Relaxed structures from a DFT study of gaseous CHF2CH2; name: 2,2-difluoroethyl radical

They can include metastable forms and fragments. An ion may have rearranged or come apart. Learned potentials proposed many of the starting structures.

The neutral form of the molecule with SMILES [CH2]C(F)F (2 C, 2 F and 3 H atoms, doublet), relaxed in ωB97X-D3(BJ):
7
pbc="F F F"
C 0.876 0.07 0.173
C -0.578 0.053 -0.09
F -0.861 -0.705 -1.206
F -1.243 -0.532 0.95
H 1.318 -0.739 0.739
H 1.502 0.811 -0.307
H -1.013 1.043 -0.259

The cation of the molecule with SMILES [CH2]C(F)F (2 C, 2 F and 3 H atoms, charge +1, singlet), relaxed in ωB97X-D3(BJ):
7
pbc="F F F"
C 0.445 0.43 0.245
C -0.482 -0.539 -0.308
F -0.67 -0.681 -1.536
F -1.184 -1.286 0.408
H 0.893 0.035 1.16
H 1.173 0.743 -0.503
H -0.175 1.298 0.535

The anion of the molecule with SMILES [CH2]C(F)F (2 C, 2 F and 3 H atoms, charge -1, singlet), relaxed in ωB97X-D3(BJ):
7
pbc="F F F"
C 1.038 0.188 0.083
C -0.213 -0.206 0.279
F -2.327 0.257 -1.379
F -0.477 -0.917 1.424
H 1.834 -0.033 0.788
H 1.265 0.749 -0.815
H -1.121 -0.037 -0.38
